Relaxed structures: Fm-3m BaTe(100) on P4/nmm BaHCl(001)

4 cells of BaTe(100) on 5 of BaHCl(001), with [01-1] along [120]; the film is strained by −1.6% and −1.6% in the plane and +0.6% along its normal. The learned potential PET-MAD placed the film on the substrate, for up to three pairs of terminations. DFT then relaxed up to 6 Å on each side of the interface, with the rest of the substrate held and the rest of the film rigid, and the same atoms of each slab alone.

The interface (54 Ba, 30 Cl, 30 H and 24 Te atoms), relaxed in r2SCAN+rVV10:
138
Lattice="4.369 8.7381 0 -8.7381 4.369 0 0 0 53.76" pbc="T T F"
Cl -6.553 4.371 6.867
Cl -2.184 4.371 6.867
Cl 2.185 4.371 6.867
Cl -2.184 8.74 6.867
Cl 2.185 8.74 6.867
Ba -4.367 2.184 7.904
Ba 0.002 2.184 7.904
Ba -4.367 6.553 7.904
Ba 0.003 6.553 7.904
Ba -4.367 10.922 7.904
H -2.189 2.182 9.399
H -4.37 4.366 9.399
H -0.001 4.366 9.399
H -6.558 6.551 9.399
H -2.189 6.552 9.399
H 2.18 6.552 9.399
H -4.37 8.735 9.399
H -0.001 8.735 9.399
H 4.368 8.735 9.399
H -2.189 10.921 9.399
Ba -6.557 4.371 10.886
Ba -2.188 4.371 10.886
Ba 2.181 4.371 10.886
Ba -2.188 8.74 10.886
Ba 2.181 8.74 10.886
Cl -4.369 2.184 11.879
Cl 0 2.185 11.879
Cl -4.369 6.554 11.879
Cl 0 6.554 11.879
Cl -4.369 10.923 11.879
Cl -6.554 4.369 14.081
Cl -2.184 4.369 14.081
Cl 2.184 4.369 14.081
Cl -2.185 8.738 14.081
Cl 2.184 8.738 14.081
Ba -4.369 2.184 15.076
Ba 0 2.185 15.076
Ba -4.369 6.554 15.076
Ba 0 6.554 15.076
Ba -4.369 10.923 15.076
H 0 0 16.573
H -2.184 2.184 16.573
H -4.369 4.369 16.573
H 0 4.369 16.573
H -6.554 6.554 16.573
H -2.184 6.554 16.573
H 2.184 6.554 16.573
H -4.369 8.738 16.573
H 0 8.738 16.573
H -2.185 10.923 16.573
Ba -6.554 4.369 18.07
Ba -2.184 4.369 18.07
Ba 2.184 4.369 18.07
Ba -2.185 8.738 18.07
Ba 2.184 8.738 18.07
Cl -4.369 2.184 19.066
Cl 0 2.185 19.066
Cl -4.369 6.554 19.066
Cl 0 6.554 19.066
Cl -4.369 10.923 19.066
Cl -6.554 4.369 21.268
Cl -2.184 4.369 21.268
Cl 2.184 4.369 21.268
Cl -2.185 8.738 21.268
Cl 2.184 8.738 21.268
Ba -4.36 6.581 22.248
Ba -0.03 6.564 22.248
Ba -4.34 10.91 22.249
Ba -0.014 10.892 22.249
Ba 0.002 2.185 22.306
H -2.244 2.147 23.697
H -4.375 4.366 23.738
H -0.035 4.429 23.698
H -6.494 6.588 23.702
H 2.184 6.553 23.737
H -4.332 13.047 23.7
H -2.233 6.559 23.786
H -0.009 8.691 23.786
H -4.363 8.78 23.789
H -2.142 10.913 23.79
Ba -2.239 4.317 25.183
Ba -6.503 4.414 25.197
Ba 2.137 4.424 25.193
Ba 2.233 8.688 25.183
Ba -2.189 8.731 25.405
Cl 0.001 2.19 25.764
Cl -0.185 6.387 26.294
Cl -4.536 6.718 26.3
Cl 0.158 10.733 26.294
Cl -4.202 11.079 26.298
Te -2.216 8.686 29.276
Te -0.038 2.125 29.426
Te -4.404 4.317 29.379
Ba -1.078 5.437 29.422
Te 2.154 6.491 29.378
Ba -5.465 7.543 29.425
Ba 1.027 9.822 29.423
Ba -3.357 11.929 29.426
Ba -0.037 2.126 32.9
Ba -4.406 4.311 32.884
Te -1.129 5.411 32.892
Ba 2.148 6.495 32.883
Te -5.49 7.588 32.896
Ba -2.221 8.681 32.863
Te 1.048 9.772 32.893
Te -3.313 11.949 32.897
Te -0.038 2.125 36.41
Te -4.407 4.31 36.41
Ba -1.13 5.402 36.41
Te 2.147 6.494 36.41
Ba -5.499 7.587 36.41
Te -2.222 8.679 36.41
Ba 1.055 9.771 36.41
Ba -3.314 11.956 36.41
Ba -0.038 2.125 39.942
Ba -4.407 4.31 39.942
Te -1.13 5.402 39.942
Ba 2.147 6.494 39.942
Te -5.499 7.587 39.942
Ba -2.222 8.679 39.942
Te 1.055 9.771 39.942
Te -3.314 11.956 39.942
Te -0.034 2.129 43.454
Te -4.404 4.314 43.454
Ba -1.126 5.403 43.475
Te 2.15 6.498 43.454
Ba -5.495 7.587 43.475
Te -2.219 8.683 43.454
Ba 1.058 9.772 43.475
Ba -3.311 11.956 43.475
Ba -0.035 2.122 46.889
Ba -4.404 4.307 46.889
Ba 2.15 6.492 46.889
Ba -2.22 8.676 46.889
Te -1.128 5.402 46.971
Te -5.497 7.587 46.971
Te 1.057 9.771 46.971
Te -3.312 11.956 46.971

The strained slab of Fm-3m BaTe(100) alone (24 Ba and 24 Te atoms), relaxed in r2SCAN+rVV10:
48
Lattice="4.369 8.7381 0 -8.7381 4.369 0 0 0 30.72" pbc="T T F"
Te -0.043 2.12 6.566
Te -4.412 4.305 6.566
Ba -1.134 5.394 6.648
Te 2.142 6.49 6.566
Ba -5.503 7.579 6.648
Te -2.227 8.674 6.566
Ba 1.05 9.763 6.648
Ba -3.319 11.948 6.648
Ba -0.044 2.119 10.061
Ba -4.413 4.304 10.061
Te -1.136 5.4 10.082
Ba 2.141 6.489 10.061
Te -5.505 7.584 10.082
Ba -2.228 8.673 10.061
Te 1.048 9.769 10.082
Te -3.321 11.953 10.082
Te -0.045 2.12 13.593
Te -4.414 4.305 13.593
Ba -1.137 5.397 13.593
Te 2.14 6.489 13.593
Ba -5.506 7.582 13.593
Te -2.229 8.674 13.593
Ba 1.048 9.766 13.593
Ba -3.321 11.951 13.593
Ba -0.045 2.12 17.125
Ba -4.414 4.305 17.125
Te -1.137 5.397 17.125
Ba 2.14 6.489 17.125
Te -5.506 7.582 17.125
Ba -2.229 8.674 17.125
Te 1.048 9.766 17.125
Te -3.321 11.951 17.125
Te -0.041 2.124 20.637
Te -4.41 4.309 20.637
Te 2.143 6.493 20.637
Te -2.226 8.678 20.637
Ba -1.133 5.398 20.658
Ba -5.502 7.582 20.658
Ba 1.051 9.767 20.658
Ba -3.318 11.952 20.658
Ba -0.042 2.118 24.072
Ba -4.411 4.302 24.072
Ba 2.143 6.487 24.072
Ba -2.226 8.671 24.072
Te -1.135 5.397 24.154
Te -5.503 7.582 24.154
Te 1.05 9.767 24.154
Te -3.319 11.951 24.154
